Relaxed crystal structures

Pd2S3 (Pmmn), relaxed in optB86b-vdW:
{"group": "Pmmn", "origin": 2, "cell": {"a": 5.735, "b": 5.809, "c": 6.369}, "sites": [["Pd", "4c", 0, 0, 0], ["S", "2a", 0.25, 0.25, 0.2016], ["S", "4e", 0.25, 0.0686, 0.7167]]}

BiSe2 (C2/m), relaxed in optB86b-vdW:
{"group": "C2/m", "cell": {"a": 16.836, "b": 4.162, "c": 11.985, "beta": 127.9}, "sites": [["Bi", "4i", 0.1069, 0, 0.3861], ["Bi", "4i", 0.2015, 0, 0.1], ["Se", "4i", 0.1522, 0, 0.8328], ["Se", "4i", 0.2883, 0, 0.6576], ["Se", "4i", 0.4146, 0, 0.4583], ["Se", "4i", 0.4631, 0, 0.0603]]}

Sn2O3 (R-3), relaxed in optB86b-vdW:
{"group": "R-3", "cell": {"a": 5.38, "c": 20.498}, "sites": [["Sn", "6c", 0, 0, 0.1079], ["Sn", "6c", 0, 0, 0.3333], ["O", "18f", 0.0005, 0.3498, 0.0551]]}

Sn2O3 (P21/c), relaxed in optB86b-vdW:
{"group": "P2_1/c", "cell": {"a": 11.14, "b": 4.861, "c": 5.801, "beta": 102.99}, "sites": [["Sn", "4e", 0.1218, 0.0021, 0.8939], ["Sn", "4e", 0.3688, 0.0021, 0.6709], ["O", "4e", 0.0495, 0.6924, 0.6543], ["O", "4e", 0.1964, 0.3023, 0.1402], ["O", "4e", 0.2972, 0.6768, 0.4471]]}

AgTe5 (Cmcm), relaxed in optB86b-vdW:
{"group": "Cmcm", "cell": {"a": 6.132, "b": 8.66, "c": 13.383}, "sites": [["Ag", "4c", 0, 0.1247, 0.25], ["Te", "4c", 0, 0.6178, 0.25], ["Te", "8f", 0, 0.1143, 0.5964], ["Te", "8f", 0, 0.3613, 0.0966]]}
